Relaxed crystal structures

Pb2AuBr3F2 (Cmcm), relaxed in r2SCAN+rVV10:
{"group": "Cmcm", "cell": {"a": 22.502, "b": 5.854, "c": 5.819}, "sites": [["Au", "4a", 0, 0, 0], ["Br", "4c", 0, 0.3363, 0.25], ["Pb", "8g", 0.185, 0.2502, 0.25], ["Br", "8g", 0.1297, 0.7522, 0.25], ["F", "8e", 0.2499, 0, 0]]}

CsPbBr3 (P63/mmc), relaxed in r2SCAN+rVV10:
{"group": "P6_3/mmc", "cell": {"a": 7.879, "c": 7.218}, "sites": [["Pb", "2a", 0, 0, 0], ["Cs", "2d", "1/3", "2/3", 0.75], ["Br", "6h", 0.1762, 0.3524, 0.25]]}

PbYO2Br (I4mm), relaxed in r2SCAN+rVV10:
{"group": "I4mm", "cell": {"a": 3.93, "c": 13.015}, "sites": [["Pb", "2a", 0, 0, 0.6763], ["Y", "2a", 0, 0, 0.351], ["O", "4b", 0, 0.5, 0.2737], ["Br", "2a", 0, 0, -0.0127]]}

Pb2CdO2Br2 (Cmc21), relaxed in r2SCAN+rVV10:
{"group": "Cmc2_1", "cell": {"a": 3.864, "b": 12.369, "c": 14.067}, "sites": [["Cd", "4a", 0, 0.8682, 0], ["Pb", "4a", 0, 0.6021, 0.1038], ["Pb", "4a", 0, 0.1358, 0.886], ["O", "4a", 0, 0.0398, 0.026], ["O", "4a", 0, 0.6984, 0.965], ["Br", "4a", 0, 0.3292, 0.148], ["Br", "4a", 0, 0.4078, 0.855]]}

LiPb2O2Br (Pmmn), relaxed in r2SCAN:
{"group": "Pmmn", "origin": 2, "cell": {"a": 11.068, "b": 3.731, "c": 6.494}, "sites": [["Li", "2a", 0.25, 0.25, 0.0334], ["Br", "2b", 0.25, 0.75, 0.3207], ["O", "4f", 0.4082, 0.25, 0.9335], ["Pb", "4f", 0.5149, 0.25, 0.2301]]}

LiPbOBr (Pnma), relaxed in r2SCAN:
{"group": "Pnma", "cell": {"a": 13.708, "b": 3.863, "c": 6.871}, "sites": [["Li", "4c", 0.2036, 0.25, 0.9583], ["Pb", "4c", 0.9656, 0.25, 0.7926], ["O", "4c", 0.0744, 0.25, 0.0376], ["Br", "4c", 0.1992, 0.25, 0.5863]]}

LiPbOBr (Pnma), relaxed in r2SCAN+rVV10:
{"group": "Pnma", "cell": {"a": 13.817, "b": 3.811, "c": 6.602}, "sites": [["Li", "4c", 0.2019, 0.25, 0.957], ["Pb", "4c", 0.9677, 0.25, 0.7817], ["O", "4c", 0.0744, 0.25, 0.0407], ["Br", "4c", 0.1966, 0.25, 0.5735]]}
